Relaxed structures from a DFT study of O on C's site in SiC (P63mc)

They can include metastable forms and reference structures, such as a clean host or a free molecule. Learned potentials proposed many of the starting structures, and made any amorphous part.

A periodic cell (C199OSi200, charge +2), relaxed in HSE06:
400
Lattice="15.3642 0 0 -7.6821 13.3058 0 0 0 20.1129" pbc="T T T"
C 0 0.002 1.886
C 3.071 -0.001 1.887
C 6.145 0 1.886
C 9.219 0 1.886
C 12.293 -0.001 1.887
C -1.537 2.662 1.884
C 1.536 2.662 1.884
C 4.609 2.661 1.885
C 7.682 2.662 1.886
C 10.755 2.662 1.885
C -3.073 5.323 1.884
C 0 5.323 1.884
C 3.072 5.322 1.884
C 6.146 5.324 1.887
C 9.218 5.325 1.887
C -4.608 7.983 1.886
C -1.536 7.984 1.885
C 1.536 7.984 1.884
C 4.607 7.983 1.886
C 7.682 7.988 1.908
C -3.075 10.644 1.887
C 0 10.645 1.885
C 3.074 10.644 1.887
C 6.149 10.643 1.908
C 9.215 10.643 1.908
Si 7.682 9.758 2.387
Si 0 1.782 2.511
Si 3.072 1.778 2.51
Si 6.145 1.774 2.512
Si 9.218 1.774 2.512
Si 12.292 1.778 2.51
Si -1.535 4.436 2.512
Si 1.535 4.436 2.512
Si 4.606 4.434 2.51
Si 7.682 4.432 2.511
Si 10.758 4.434 2.51
Si -3.066 7.093 2.511
Si 0 7.095 2.512
Si 3.066 7.093 2.511
Si 6.132 7.09 2.504
Si 9.231 7.09 2.504
Si 4.596 9.75 2.504
Si -4.597 9.75 2.504
Si -1.534 9.756 2.51
Si 1.533 9.755 2.51
Si -6.146 12.434 2.504
Si -3.07 12.421 2.511
Si 0 12.419 2.512
Si 3.07 12.421 2.511
Si 6.146 12.434 2.504
C 0 1.773 4.405
C 3.068 1.772 4.404
C 6.145 1.775 4.405
C 9.219 1.775 4.405
C 12.295 1.772 4.404
C -1.537 4.436 4.405
C 1.536 4.436 4.405
C 4.609 4.44 4.404
C 7.682 4.439 4.405
C 10.755 4.44 4.404
C -3.074 7.098 4.405
C 0 7.097 4.405
C 3.074 7.097 4.405
C 6.148 7.118 4.401
C 9.216 7.118 4.401
C -4.629 9.75 4.401
C 4.629 9.749 4.401
C -1.541 9.755 4.404
C 1.54 9.755 4.404
O 7.681 9.758 4.407
C -6.163 12.406 4.401
C -3.076 12.418 4.405
C 0 12.418 4.405
C 3.075 12.418 4.405
C 6.163 12.406 4.401
Si 0 0.016 5.04
Si 3.085 0.008 5.032
Si 6.149 0.002 5.029
Si 9.215 0.002 5.029
Si 12.279 0.008 5.032
Si -1.536 2.665 5.03
Si 1.536 2.665 5.03
Si 4.611 2.661 5.029
Si 7.682 2.658 5.029
Si 10.753 2.661 5.029
Si -3.07 5.321 5.03
Si 0 5.323 5.029
Si 3.069 5.321 5.03
Si 6.145 5.308 5.032
Si 9.219 5.308 5.032
Si -4.596 7.976 5.04
Si -1.534 7.982 5.03
Si 1.533 7.982 5.03
Si 4.595 7.976 5.04
Si 0 10.647 5.029
Si -3.061 10.652 5.032
Si 3.06 10.651 5.032
Si 7.682 7.875 5.064
Si -6.051 10.7 5.064
Si 6.052 10.699 5.063
C 0 0.002 6.914
C 3.07 -0.001 6.911
C 6.145 0 6.912
C 9.219 0 6.912
C 12.294 -0.001 6.911
C -1.536 2.662 6.913
C 1.536 2.662 6.913
C 4.608 2.662 6.912
C 7.682 2.662 6.912
C 10.756 2.662 6.912
C -3.072 5.323 6.913
C 0 5.323 6.913
C 3.072 5.323 6.913
C 6.145 5.325 6.911
C 9.219 5.325 6.911
C -4.608 7.983 6.914
C -1.536 7.983 6.913
C 1.536 7.983 6.913
C 4.607 7.983 6.914
C 7.682 8.002 6.899
C -3.075 10.643 6.911
C 0 10.644 6.912
C 3.075 10.643 6.911
C 6.162 10.636 6.899
C 9.202 10.636 6.899
Si 1.538 0.894 7.549
Si 4.612 0.889 7.546
Si 7.682 0.887 7.545
Si 10.751 0.889 7.546
Si 13.826 0.894 7.549
Si 3.072 3.549 7.546
Si 6.145 3.545 7.546
Si 9.219 3.545 7.546
Si 12.292 3.549 7.546
Si 0 3.551 7.547
Si -1.535 6.209 7.547
Si 1.534 6.209 7.547
Si 4.604 6.205 7.549
Si 7.682 6.196 7.547
Si 10.76 6.205 7.549
Si -3.066 8.869 7.549
Si 0 8.87 7.546
Si 3.066 8.869 7.549
Si -4.597 11.539 7.547
Si -1.533 11.534 7.546
Si 1.533 11.534 7.546
Si 4.597 11.539 7.547
Si 6.133 8.864 7.552
Si 9.231 8.863 7.552
Si 7.682 11.547 7.552
C 1.536 0.887 9.434
C 4.608 0.887 9.433
C 7.682 0.887 9.434
C 10.756 0.887 9.433
C 13.828 0.887 9.434
C 0 3.549 9.435
C 3.073 3.549 9.434
C 6.146 3.549 9.433
C 9.218 3.549 9.433
C 12.291 3.549 9.434
C -1.537 6.21 9.435
C 1.536 6.21 9.435
C 4.609 6.21 9.434
C 7.682 6.215 9.429
C 10.755 6.21 9.434
C -3.073 8.87 9.434
C 0 8.871 9.434
C 3.073 8.87 9.434
C 6.146 8.871 9.43
C 9.217 8.871 9.43
C -4.614 11.529 9.429
C -1.538 11.532 9.433
C 1.537 11.532 9.433
C 4.614 11.529 9.429
C 7.682 11.531 9.43
Si 0 0.004 10.06
Si 3.072 0.002 10.058
Si 6.146 0 10.059
Si 9.218 0 10.059
Si 12.292 0.002 10.058
Si -1.536 2.664 10.059
Si 1.536 2.664 10.059
Si 4.608 2.662 10.059
Si 7.682 2.661 10.059
Si 10.755 2.662 10.059
Si -3.071 5.322 10.059
Si 0 5.323 10.059
Si 3.071 5.322 10.059
Si 6.143 5.322 10.058
Si 9.22 5.322 10.058
Si -4.606 7.982 10.06
Si -1.535 7.982 10.059
Si 1.535 7.982 10.059
Si 4.606 7.982 10.06
Si 7.682 7.984 10.061
Si -6.146 10.645 10.061
Si -3.071 10.644 10.058
Si 0 10.644 10.059
Si 3.071 10.644 10.058
Si 6.146 10.645 10.061
C 0 -0.001 11.941
C 3.073 -0.001 11.941
C 6.145 0 11.942
C 9.218 0 11.942
C 12.291 -0.001 11.941
C -1.537 2.661 11.942
C 1.536 2.661 11.942
C 4.609 2.661 11.942
C 7.682 2.662 11.942
C 10.754 2.661 11.942
C -3.073 5.323 11.942
C 0 5.323 11.942
C 3.073 5.323 11.942
C 6.146 5.323 11.941
C 9.217 5.323 11.941
C -4.61 7.984 11.941
C -1.537 7.984 11.942
C 1.536 7.984 11.942
C 4.61 7.984 11.941
C 7.682 7.984 11.941
C -6.146 10.645 11.941
C -3.074 10.645 11.941
C 0 10.645 11.942
C 3.074 10.645 11.941
C 6.146 10.645 11.941
Si 0 1.775 12.572
Si 3.073 1.775 12.572
Si 6.146 1.774 12.572
Si 9.218 1.774 12.572
Si 12.291 1.775 12.572
Si -1.536 4.436 12.572
Si 1.536 4.436 12.572
Si 4.609 4.435 12.572
Si 7.682 4.435 12.572
Si 10.755 4.435 12.572
Si -3.072 7.096 12.572
Si 0 7.097 12.572
Si 3.072 7.096 12.572
Si 6.145 7.096 12.572
Si 9.219 7.096 12.572
Si -4.609 9.758 12.572
Si -1.536 9.758 12.572
Si 1.536 9.758 12.572
Si 4.608 9.758 12.572
Si 7.682 9.758 12.573
Si -6.145 12.42 12.572
Si -3.072 12.419 12.572
Si 0 12.419 12.572
Si 3.072 12.419 12.572
Si 6.145 12.42 12.572
C 0 1.774 14.463
C 3.073 1.774 14.463
C 6.146 1.774 14.463
C 9.218 1.774 14.463
C 12.291 1.774 14.463
C -1.537 4.435 14.463
C 1.536 4.435 14.463
C 4.61 4.436 14.463
C 7.682 4.436 14.463
C 10.754 4.436 14.463
C -3.073 7.097 14.463
C 0 7.097 14.463
C 3.073 7.097 14.463
C 6.146 7.097 14.463
C 9.218 7.097 14.463
C -4.61 9.758 14.463
C -1.537 9.758 14.463
C 1.537 9.758 14.463
C 4.609 9.758 14.463
C 7.682 9.758 14.463
C -6.146 12.419 14.463
C -3.073 12.419 14.463
C 0 12.419 14.463
C 3.073 12.419 14.463
C 6.145 12.419 14.463
Si 0 0.001 15.082
Si 3.073 0 15.083
Si 6.146 0.001 15.083
Si 9.218 0.001 15.083
Si 12.29 0 15.083
Si -1.537 2.662 15.083
Si 1.536 2.662 15.083
Si 4.61 2.661 15.083
Si 7.682 2.661 15.083
Si 10.754 2.661 15.083
Si -3.073 5.322 15.083
Si 0 5.323 15.083
Si 3.073 5.322 15.083
Si 6.146 5.322 15.083
Si 9.218 5.322 15.083
Si -4.609 7.984 15.082
Si -1.536 7.984 15.083
Si 1.536 7.984 15.083
Si 4.609 7.984 15.082
Si 7.682 7.983 15.082
Si -6.145 10.645 15.082
Si -3.073 10.646 15.083
Si 0 10.646 15.083
Si 3.072 10.646 15.083
Si 6.145 10.645 15.082
C 0 0 16.971
C 3.073 0 16.972
C 6.145 0 16.971
C 9.218 0 16.971
C 12.291 0 16.972
C -1.537 2.661 16.97
C 1.536 2.661 16.97
C 4.609 2.661 16.971
C 7.682 2.662 16.971
C 10.755 2.661 16.971
C -3.073 5.323 16.97
C 0 5.323 16.97
C 3.073 5.323 16.97
C 6.146 5.323 16.972
C 9.218 5.323 16.972
C -4.609 7.984 16.971
C -1.537 7.984 16.97
C 1.536 7.984 16.97
C 4.609 7.984 16.971
C 7.682 7.984 16.973
C -6.146 10.645 16.973
C -3.074 10.645 16.972
C 0 10.645 16.971
C 3.073 10.645 16.972
C 6.146 10.645 16.973
Si 1.537 0.889 17.595
Si 4.61 0.888 17.597
Si 7.682 0.887 17.597
Si 10.754 0.888 17.596
Si 13.827 0.889 17.595
Si 0 3.549 17.596
Si 3.073 3.549 17.596
Si 6.146 3.548 17.597
Si 9.218 3.548 17.597
Si 12.291 3.549 17.596
Si -1.536 6.209 17.596
Si 1.536 6.209 17.596
Si 4.608 6.209 17.595
Si 7.682 6.209 17.596
Si 10.756 6.209 17.595
Si -3.072 8.871 17.595
Si 0 8.871 17.596
Si 3.071 8.871 17.595
Si 6.144 8.87 17.592
Si 9.22 8.87 17.592
Si -4.609 11.532 17.596
Si -1.536 11.532 17.597
Si 1.536 11.532 17.596
Si 4.609 11.532 17.595
Si 7.682 11.533 17.592
C 1.536 0.888 19.491
C 4.609 0.887 19.492
C 7.682 0.887 19.492
C 10.755 0.887 19.492
C 13.828 0.888 19.491
C 0 3.549 19.49
C 3.073 3.548 19.491
C 6.146 3.549 19.492
C 9.218 3.549 19.492
C 12.291 3.548 19.491
C -1.537 6.21 19.49
C 1.536 6.21 19.49
C 4.609 6.209 19.491
C 7.682 6.211 19.498
C 10.755 6.21 19.491
C -3.073 8.871 19.491
C 0 8.871 19.491
C 3.072 8.871 19.491
C 6.145 8.871 19.494
C 9.219 8.871 19.494
C -4.611 11.531 19.498
C -1.537 11.532 19.492
C 1.537 11.532 19.492
C 4.61 11.531 19.498
C 7.682 11.532 19.494
Si 0 0.007 20.104
Si 3.073 0.004 20.107
Si 6.146 0.001 20.109
Si 9.218 0.001 20.109
Si 12.291 0.004 20.107
Si -1.536 2.664 20.108
Si 1.536 2.664 20.108
Si 4.608 2.662 20.108
Si 7.682 2.661 20.109
Si 10.755 2.662 20.108
Si -3.071 5.322 20.108
Si 0 5.323 20.108
Si 3.07 5.322 20.108
Si 6.142 5.32 20.107
Si 9.221 5.32 20.107
Si -4.604 7.981 20.104
Si -1.535 7.982 20.108
Si 1.534 7.982 20.108
Si 4.603 7.981 20.104
Si 7.682 7.983 20.093
Si -6.146 10.645 20.093
Si -3.07 10.643 20.107
Si 0 10.644 20.108
Si 3.069 10.643 20.107
Si 6.145 10.645 20.093

A periodic cell (C199OSi200, charge +1, net moment 1 μB), relaxed in HSE06:
400
Lattice="15.3642 0 0 -7.6821 13.3058 0 0 0 20.1129" pbc="T T T"
Si 9.22 -0.001 -0.002
Si 12.295 -0.001 0.002
Si -1.534 2.66 -0.002
Si 1.539 7.982 -0.002
Si 3.076 10.642 0.002
Si 6.16 10.636 0.01
C 6.147 0 1.884
C 9.22 0 1.885
C -1.534 2.657 1.886
C 1.538 2.659 1.884
C 4.61 2.661 1.885
C 7.683 2.66 1.884
C 10.757 2.656 1.884
C -3.068 5.317 1.884
C 0.004 5.32 1.885
C 3.075 5.322 1.884
C 6.149 5.323 1.884
C 9.225 5.313 1.88
C -4.598 7.977 1.882
C -1.529 7.982 1.884
C 1.541 7.984 1.886
C 4.612 7.985 1.887
C 7.696 7.969 1.886
C -6.126 10.64 1.886
C -3.061 10.643 1.88
C 0.006 10.646 1.884
C 3.081 10.644 1.889
C 6.18 10.625 1.942
C -7.681 13.303 1.887
C -4.608 13.303 1.884
C 4.613 13.299 1.889
Si 7.737 9.726 2.441
Si 0.002 1.775 2.514
Si 3.073 1.774 2.511
Si 6.146 1.774 2.512
Si 9.219 1.773 2.514
Si 12.293 1.773 2.516
Si -1.531 4.432 2.514
Si 1.539 4.434 2.513
Si 4.61 4.435 2.511
Si 7.686 4.432 2.51
Si 10.763 4.427 2.511
Si -3.059 7.089 2.511
Si 0.006 7.094 2.514
Si 3.073 7.094 2.514
Si 6.144 7.094 2.5
Si 9.241 7.077 2.503
Si -4.581 9.748 2.503
Si -1.525 9.755 2.511
Si 1.538 9.757 2.516
Si 4.606 9.753 2.522
Si -6.144 12.422 2.5
Si -3.068 12.418 2.51
Si 0.001 12.419 2.514
Si 3.071 12.42 2.516
Si 6.148 12.424 2.522
O 8.025 9.56 4.241
C 0.001 1.769 4.407
C 3.067 1.767 4.403
C 6.142 1.776 4.404
C 9.214 1.779 4.406
C 12.283 1.787 4.408
C -1.53 4.432 4.406
C 1.54 4.433 4.405
C 4.613 4.444 4.403
C 7.683 4.44 4.403
C 10.761 4.433 4.403
C -3.059 7.089 4.403
C 0.006 7.093 4.406
C 3.078 7.098 4.407
C 6.163 7.136 4.393
C 9.245 7.076 4.399
C -4.578 9.745 4.399
C -1.531 9.754 4.403
C 1.521 9.758 4.408
C 4.563 9.756 4.41
C -6.171 12.384 4.393
C -3.076 12.415 4.403
C -0.006 12.42 4.406
C 3.062 12.425 4.409
C 6.124 12.46 4.41
Si 6.142 0.003 5.027
Si 9.208 0.006 5.03
Si 12.264 0.024 5.039
Si 15.356 0.002 5.035
Si 1.535 2.661 5.029
Si 4.608 2.662 5.027
Si 7.678 2.663 5.027
Si 10.75 2.665 5.03
Si 13.827 2.66 5.03
Si -3.065 5.316 5.028
Si 0.004 5.32 5.028
Si 3.072 5.324 5.029
Si 6.151 5.328 5.025
Si 9.23 5.303 5.028
Si 7.726 7.911 5.018
Si -4.583 7.969 5.029
Si -1.527 7.98 5.028
Si 1.537 7.985 5.03
Si 4.603 7.99 5.035
Si -6.061 10.643 5.018
Si -3.051 10.645 5.028
Si -0.006 10.647 5.03
Si 3.039 10.656 5.039
Si -4.611 13.298 5.025
Si 5.918 10.776 5.139
C 6.139 0.002 6.912
C 9.21 0.005 6.916
C 12.279 0.011 6.923
C 1.533 2.661 6.913
C 4.605 2.664 6.911
C 7.677 2.666 6.912
C 10.749 2.667 6.915
C 13.826 2.661 6.915
C -3.072 5.322 6.913
C 0 5.322 6.913
C 3.071 5.325 6.913
C 6.143 5.332 6.907
C 9.217 5.327 6.911
C -4.606 7.982 6.91
C -1.536 7.983 6.913
C 1.535 7.985 6.915
C 4.607 7.99 6.914
C 7.684 8.014 6.877
C -3.077 10.644 6.911
C -0.008 10.647 6.915
C 9.193 10.628 6.877
C 3.057 10.651 6.923
C -4.619 13.303 6.907
C 7.676 13.304 6.914
C 6.113 10.663 6.969
Si 1.531 0.89 7.544
Si 4.604 0.889 7.541
Si 7.675 0.892 7.545
Si 13.819 0.891 7.549
Si -0.003 3.55 7.545
Si 12.289 3.549 7.545
Si 3.069 3.551 7.543
Si 6.142 3.552 7.541
Si 9.213 3.551 7.546
Si -1.536 6.209 7.544
Si 1.534 6.211 7.545
Si 4.604 6.213 7.544
Si 7.681 6.214 7.531
Si 10.758 6.207 7.544
Si -3.069 8.869 7.544
Si -0.002 8.873 7.545
Si 3.065 8.876 7.549
Si 6.136 8.879 7.545
Si 9.225 8.867 7.541
Si -4.614 11.531 7.531
Si -1.542 11.535 7.546
Si 7.67 11.536 7.545
Si 10.743 0.897 7.551
Si 1.522 11.537 7.551
Si 4.576 11.551 7.572
C 1.531 0.888 9.432
C 4.603 0.888 9.431
C 7.675 0.891 9.435
C 10.747 0.893 9.44
C 13.822 0.888 9.438
C -0.003 3.549 9.435
C 12.288 3.55 9.435
C 3.069 3.55 9.433
C 6.142 3.553 9.431
C 9.213 3.553 9.435
C -1.538 6.211 9.434
C 1.534 6.212 9.435
C 4.606 6.213 9.432
C 7.679 6.22 9.422
C 10.754 6.211 9.432
C -3.075 8.871 9.432
C -0.003 8.873 9.435
C 3.07 8.875 9.438
C 6.144 8.873 9.431
C 9.215 8.873 9.426
C -4.62 11.529 9.422
C -1.543 11.534 9.435
C 1.527 11.536 9.44
C 7.679 11.532 9.431
C 4.592 11.542 9.455
Si 3.067 0.001 10.052
Si 6.14 0.003 10.057
Si 9.211 0.004 10.061
Si 12.282 0.008 10.067
Si 15.36 0.003 10.058
Si 1.533 2.663 10.057
Si 4.605 2.664 10.055
Si 7.677 2.665 10.057
Si 10.75 2.666 10.06
Si 13.825 2.663 10.059
Si -3.074 5.323 10.057
Si -0.002 5.324 10.057
Si 3.069 5.324 10.057
Si 6.142 5.327 10.052
Si 9.216 5.327 10.053
Si -4.61 7.984 10.055
Si -1.537 7.984 10.057
Si 1.533 7.985 10.059
Si 4.605 7.986 10.058
Si 7.679 7.988 10.056
Si -3.078 10.645 10.053
Si -0.006 10.646 10.06
Si 3.061 10.649 10.067
Si 6.137 10.65 10.057
Si 9.213 10.646 10.056
C 3.07 -0.001 11.938
C 6.142 0.001 11.941
C 9.215 0.002 11.945
C 12.288 0.004 11.95
C 15.362 0 11.942
C 1.534 2.662 11.941
C 4.607 2.662 11.94
C 7.679 2.663 11.941
C 10.752 2.664 11.944
C 13.826 2.662 11.944
C -3.075 5.324 11.942
C -0.002 5.323 11.942
C 3.072 5.324 11.941
C 6.145 5.325 11.938
C 9.215 5.326 11.939
C -1.538 7.985 11.942
C 1.534 7.985 11.944
C 4.608 7.986 11.942
C 7.68 7.986 11.94
C 10.752 7.985 11.939
C -3.077 10.646 11.939
C -0.004 10.646 11.944
C 3.067 10.646 11.95
C 6.143 10.647 11.942
C 9.216 10.645 11.94
Si -0.002 1.775 12.572
Si 3.071 1.775 12.569
Si 6.144 1.775 12.57
Si 9.216 1.776 12.572
Si 12.289 1.777 12.576
Si -1.538 4.436 12.572
Si 1.535 4.436 12.571
Si 4.608 4.437 12.569
Si 7.68 4.437 12.569
Si 10.753 4.438 12.57
Si -3.074 7.097 12.57
Si -0.002 7.097 12.572
Si 3.071 7.098 12.572
Si 6.144 7.098 12.57
Si 9.217 7.098 12.57
Si -4.611 9.759 12.57
Si -1.54 9.759 12.57
Si 1.532 9.758 12.576
Si 4.606 9.759 12.573
Si 7.679 9.76 12.571
Si -6.148 12.42 12.57
Si -3.075 12.42 12.569
Si -0.003 12.42 12.572
Si 3.069 12.421 12.576
Si 6.143 12.421 12.573
C 0 1.774 14.463
C 3.073 1.774 14.461
C 6.145 1.775 14.462
C 9.218 1.775 14.464
C 12.291 1.774 14.467
C -1.536 4.435 14.463
C 1.537 4.435 14.462
C 4.61 4.436 14.461
C 7.682 4.436 14.461
C 10.754 4.436 14.462
C -3.073 7.097 14.462
C 0 7.097 14.463
C 3.073 7.097 14.463
C 6.146 7.097 14.462
C 9.218 7.097 14.462
C -4.61 9.758 14.462
C -1.537 9.758 14.462
C 1.536 9.758 14.467
C 4.609 9.758 14.465
C 7.682 9.758 14.463
C -6.146 12.419 14.462
C -3.074 12.419 14.461
C -0.001 12.419 14.464
C 3.072 12.419 14.467
C 6.145 12.419 14.465
Si 0 0 15.084
Si 3.073 0 15.082
Si 6.145 0.001 15.082
Si 9.217 0.001 15.085
Si 12.291 0 15.087
Si -1.536 2.661 15.084
Si 1.537 2.661 15.083
Si 4.609 2.661 15.082
Si 7.681 2.662 15.082
Si 10.754 2.662 15.084
Si -3.073 5.322 15.082
Si 0 5.322 15.083
Si 3.073 5.322 15.083
Si 6.146 5.322 15.082
Si 9.218 5.322 15.082
Si -4.609 7.983 15.081
Si -1.536 7.984 15.082
Si 1.536 7.984 15.084
Si 4.61 7.984 15.084
Si 7.682 7.984 15.082
Si -6.146 10.645 15.082
Si -3.073 10.645 15.082
Si -0.001 10.645 15.084
Si 3.073 10.646 15.087
Si 6.146 10.645 15.085
C 3.074 0 16.97
C 6.146 0 16.969
C 9.22 0 16.972
C -1.535 2.66 16.971
C 1.538 2.66 16.97
C 4.61 2.661 16.969
C 7.683 2.661 16.969
C 10.756 2.66 16.971
C -3.071 5.321 16.969
C 0.002 5.321 16.97
C 3.074 5.322 16.97
C 6.147 5.322 16.97
C 9.22 5.321 16.969
C -4.607 7.982 16.969
C -1.534 7.983 16.969
C 1.539 7.983 16.971
C 4.612 7.983 16.973
C 7.684 7.982 16.971
C -6.144 10.644 16.971
C -3.071 10.644 16.969
C 0.002 10.644 16.971
C 3.077 10.645 16.976
C 6.149 10.643 16.974
C -7.681 13.304 16.973
C 4.611 13.303 16.976
Si 1.538 0.887 17.597
Si 4.611 0.887 17.596
Si 7.683 0.887 17.597
Si 10.756 0.885 17.599
Si 13.829 0.886 17.599
Si 0.001 3.548 17.598
Si 3.074 3.548 17.597
Si 6.147 3.547 17.596
Si 9.22 3.546 17.596
Si 12.293 3.547 17.597
Si -1.534 6.208 17.597
Si 1.538 6.209 17.598
Si 4.61 6.208 17.597
Si 7.684 6.206 17.594
Si 10.758 6.207 17.595
Si -3.069 8.869 17.595
Si 0.002 8.87 17.597
Si 3.074 8.87 17.599
Si 6.148 8.87 17.598
Si 9.222 8.868 17.593
Si -4.606 11.532 17.594
Si -1.534 11.532 17.596
Si 1.539 11.532 17.599
Si 4.615 11.529 17.605
Si 7.684 11.53 17.598
C 1.538 0.885 19.491
C 4.611 0.886 19.49
C 7.684 0.886 19.49
C 10.759 0.883 19.492
C 13.83 0.885 19.493
C 0.002 3.547 19.491
C 3.074 3.547 19.49
C 6.147 3.547 19.49
C 9.221 3.544 19.489
C 12.294 3.545 19.49
C -1.533 6.208 19.49
C 1.539 6.209 19.491
C 4.612 6.209 19.491
C 7.686 6.204 19.49
C 10.759 6.206 19.489
C -3.068 8.869 19.489
C 0.004 8.87 19.49
C 3.076 8.87 19.493
C 6.152 8.867 19.498
C 9.225 8.867 19.489
C -4.603 11.531 19.49
C -1.531 11.532 19.489
C 1.542 11.531 19.492
C 4.622 11.525 19.508
C 7.688 11.528 19.498
Si 0.002 0.001 20.11
Si 3.076 0.001 20.107
Si 6.148 0 20.109
Si 1.538 2.661 20.11
Si 4.61 2.661 20.109
Si 7.684 2.659 20.109
Si 10.758 2.657 20.109
Si -3.068 5.319 20.109
Si 0.003 5.321 20.11
Si 3.074 5.321 20.11
Si 6.147 5.319 20.107
Si 9.225 5.316 20.105
Si -4.6 7.978 20.104
Si -1.531 7.981 20.109
Si 4.609 7.981 20.11
Si 7.69 7.975 20.096
Si -6.134 10.642 20.096
Si -3.064 10.643 20.105
Si 0.005 10.644 20.109
